Relaxed point defects in PbCd9Be10Te20 (I-4)

Each is one defect in a periodic cell, named by the atoms that it adds and removes. Nearby atoms may have rearranged, and its site needn't be the most stable one. Unless it was free, the lattice is the bulk crystal's, which may come from another functional.

One interstitial H atom (Be20Cd18HPb2Te40, charge +1), loosely relaxed in r2SCAN+rVV10:
81
Lattice="0 0 11.7656 13.841 0 0 0 13.841 0" pbc="T T T"
Be 1.323 9.701 0.013
Pb 0.135 0.015 0.222
Te 6.09 2.254 1.371
Te 0.417 5.021 1.423
Te 3.143 10.547 1.447
Te 7.872 11.632 1.422
Te 10.691 3.32 1.47
Te 5.123 6.087 1.457
Te 8.703 7.75 1.452
Te 13.384 8.867 1.473
Te 11.36 13.244 1.46
Te 2.773 0.757 1.849
H 3.934 1.316 2.95
Be 11.035 1.37 2.925
Be 5.539 4.127 2.886
Cd 9.699 5.546 2.907
Be 13.826 6.931 2.926
Cd 4.113 8.299 2.905
Be 8.305 9.707 2.892
Cd 6.912 13.837 2.913
Cd 12.419 11.054 2.954
Be 2.821 12.372 3.033
Cd 1.277 2.967 3.085
Te 7.525 4.385 4.28
Te 6.305 9.427 4.279
Te 9.134 0.9 4.41
Te 12.97 1.764 4.395
Te 3.61 3.794 4.446
Te 11.902 6.492 4.393
Te 1.917 7.335 4.396
Te 10.225 10.07 4.403
Te 0.813 12.044 4.385
Te 4.739 12.866 4.491
Cd 4.131 1.414 5.908
Be 8.296 2.692 5.861
Cd 12.388 4.131 5.866
Be 2.68 5.547 5.914
Pb 6.906 6.906 5.917
Be 11.144 8.304 5.87
Cd 1.418 9.698 5.861
Be 5.562 11.081 5.918
Cd 9.681 12.401 5.874
Be 13.833 13.824 5.87
Te 1.777 0.819 7.338
Te 10.058 3.587 7.334
Te 0.884 4.663 7.346
Te 12.927 9.141 7.327
Te 12.033 12.986 7.318
Te 6.49 1.927 7.352
Te 3.743 10.237 7.355
Te 7.349 11.889 7.372
Te 4.335 6.313 7.514
Te 9.474 7.529 7.462
Cd 11.019 1.345 8.745
Be 1.363 2.738 8.812
Cd 5.524 4.125 8.839
Be 9.722 5.524 8.828
Cd 13.829 6.91 8.817
Cd 8.285 9.676 8.845
Be 12.418 11.052 8.779
Cd 2.751 12.446 8.789
Be 6.896 13.83 8.809
Be 4.087 8.319 8.869
Te 13.225 2.331 10.248
Te 0.508 11.467 10.245
Te 8.834 0.413 10.253
Te 3.29 3.163 10.301
Te 7.747 5.147 10.251
Te 11.64 5.918 10.306
Te 2.159 7.917 10.328
Te 6.062 8.704 10.283
Te 10.51 10.645 10.278
Te 4.953 13.404 10.279
Be 4.29 1.426 11.703
Cd 8.415 2.815 11.679
Cd 2.789 5.547 11.738
Be 6.914 6.917 11.748
Cd 11.052 8.288 11.744
Be 9.624 12.438 11.686
Be 12.466 4.133 11.762
Cd 5.514 11.051 11.751

One interstitial H atom (Be20Cd18HPb2Te40, charge -1), loosely relaxed in r2SCAN+rVV10:
81
Lattice="0 0 11.7656 13.841 0 0 0 13.841 0" pbc="T T T"
Be 4.219 1.362 0.032
Be 12.399 4.155 0.019
Be 6.924 6.931 0.006
Cd 11.021 8.35 0.006
Be 1.348 9.649 0.022
Cd 5.479 11.066 0.003
Be 9.617 12.483 0.015
Cd 2.743 5.52 0.058
Te 6.004 2.198 1.457
Te 10.636 3.328 1.513
Te 0.373 4.993 1.498
Te 5.137 6.097 1.471
Te 8.693 7.767 1.505
Te 13.38 8.859 1.484
Te 3.132 10.558 1.476
Te 7.829 11.641 1.45
Te 2.498 0.604 1.589
Te 11.305 13.252 1.591
Be 5.535 4.123 2.897
Be 13.818 6.928 2.95
Cd 4.138 8.333 2.882
Be 8.29 9.737 2.928
Be 11.01 1.385 2.991
Cd 1.359 2.79 2.956
Cd 9.68 5.545 2.958
Cd 12.434 11.064 2.961
Be 2.797 12.483 3.007
Cd 6.888 13.83 2.998
Te 3.581 3.824 4.341
Te 7.506 4.379 4.326
Te 6.285 9.498 4.297
Te 12.984 1.778 4.408
Te 11.895 6.489 4.432
Te 1.933 7.409 4.365
Te 10.224 10.08 4.43
Te 0.799 12.053 4.404
Te 9.118 0.916 4.476
Te 4.664 12.993 4.513
Be 2.707 5.607 5.822
Be 8.307 2.707 5.925
Cd 12.417 4.109 5.91
Pb 6.9 6.938 5.894
Be 11.12 8.3 5.89
Cd 1.398 9.728 5.888
Be 5.512 11.171 5.894
Cd 9.69 12.413 5.925
Be 13.773 13.815 5.885
Cd 4.051 1.587 6.014
Te 0.959 4.732 7.259
Te 12.906 9.118 7.342
Te 1.693 0.723 7.381
Te 6.527 1.929 7.395
H 3.542 3.192 7.42
Te 10.076 3.599 7.379
Te 3.758 10.221 7.352
Te 7.327 11.9 7.382
Te 11.998 13.018 7.397
Te 4.382 6.301 7.497
Te 9.435 7.541 7.486
Be 2.398 2.954 8.144
Be 6.927 0 8.836
Cd 0.007 6.878 8.846
Be 12.448 11.044 8.8
Cd 2.787 12.424 8.807
Cd 11.104 1.431 8.931
Cd 5.514 4.097 8.926
Be 9.733 5.544 8.862
Be 4.115 8.295 8.858
Cd 8.294 9.713 8.873
Te 13.265 2.645 10.154
Te 0.587 11.323 10.196
Te 8.843 0.432 10.302
Te 7.769 5.157 10.295
Te 6.071 8.718 10.304
Te 10.509 10.705 10.319
Te 4.974 13.417 10.286
Te 3.323 3.163 10.422
Te 11.615 6.006 10.356
Te 2.201 7.859 10.352
Pb 13.813 0.123 11.701
Cd 8.328 2.803 11.761

One interstitial H atom (Be20Cd18HPb2Te40, atomic moments summing to 0.5 μB), loosely relaxed in r2SCAN+rVV10:
81
Lattice="0 0 11.7656 13.841 0 0 0 13.841 0" pbc="T T T"
Be 1.345 9.645 0.003
Pb 0.1 13.833 0.062
Te 6.054 2.237 1.392
Te 3.134 10.541 1.446
Te 7.855 11.631 1.428
Te 10.69 3.309 1.454
Te 0.419 5.018 1.454
Te 5.129 6.083 1.462
Te 8.701 7.748 1.46
Te 13.387 8.87 1.481
Te 11.34 13.241 1.552
Te 2.677 0.719 1.802
H 3.917 1.279 2.924
Be 5.539 4.12 2.895
Cd 9.709 5.528 2.891
Be 13.828 6.936 2.931
Cd 4.115 8.307 2.887
Be 8.303 9.708 2.896
Cd 6.896 13.837 2.931
Be 11.021 1.37 2.954
Cd 12.427 11.061 2.971
Be 2.803 12.401 3.012
Cd 1.302 2.902 3.05
Te 7.532 4.386 4.282
Te 6.309 9.413 4.281
Te 9.115 0.911 4.437
Te 12.964 1.771 4.408
Te 3.607 3.812 4.428
Te 11.899 6.487 4.394
Te 1.922 7.362 4.391
Te 10.22 10.064 4.413
Te 0.814 12.047 4.404
Te 4.729 12.844 4.481
Cd 4.126 1.413 5.83
Be 8.284 2.699 5.884
Cd 12.383 4.124 5.872
Be 2.69 5.567 5.881
Pb 6.91 6.9 5.933
Be 11.132 8.293 5.867
Cd 1.418 9.713 5.874
Be 5.562 11.072 5.911
Cd 9.701 12.409 5.881
Be 13.832 13.834 5.881
Te 1.788 0.838 7.333
Te 6.469 1.925 7.349
Te 0.896 4.698 7.303
Te 12.917 9.127 7.309
Te 12.042 12.995 7.347
Te 10.054 3.591 7.35
Te 3.757 10.224 7.355
Te 7.355 11.891 7.369
Te 4.347 6.306 7.502
Te 9.463 7.533 7.469
Cd 11.062 1.372 8.792
Be 1.373 2.789 8.781
Cd 5.519 4.118 8.845
Be 9.721 5.533 8.838
Cd 13.829 6.909 8.813
Be 12.449 11.036 8.783
Cd 2.771 12.457 8.773
Be 6.91 13.835 8.816
Be 4.092 8.303 8.867
Cd 8.303 9.695 8.862
Te 13.245 2.485 10.195
Te 0.593 11.33 10.174
Te 8.852 0.422 10.268
Te 3.297 3.147 10.298
Te 7.745 5.145 10.256
Te 11.625 5.972 10.32
Te 2.182 7.853 10.338
Te 6.067 8.703 10.282
Te 10.526 10.681 10.294
Te 4.964 13.41 10.282
Be 4.238 1.396 11.743
Cd 8.374 2.807 11.707
Be 9.641 12.463 11.743
Be 12.468 4.187 11.76
Cd 2.792 5.5 11.757
Be 6.913 6.917 11.75
Cd 11.045 8.328 11.756
Cd 5.498 11.051 11.753
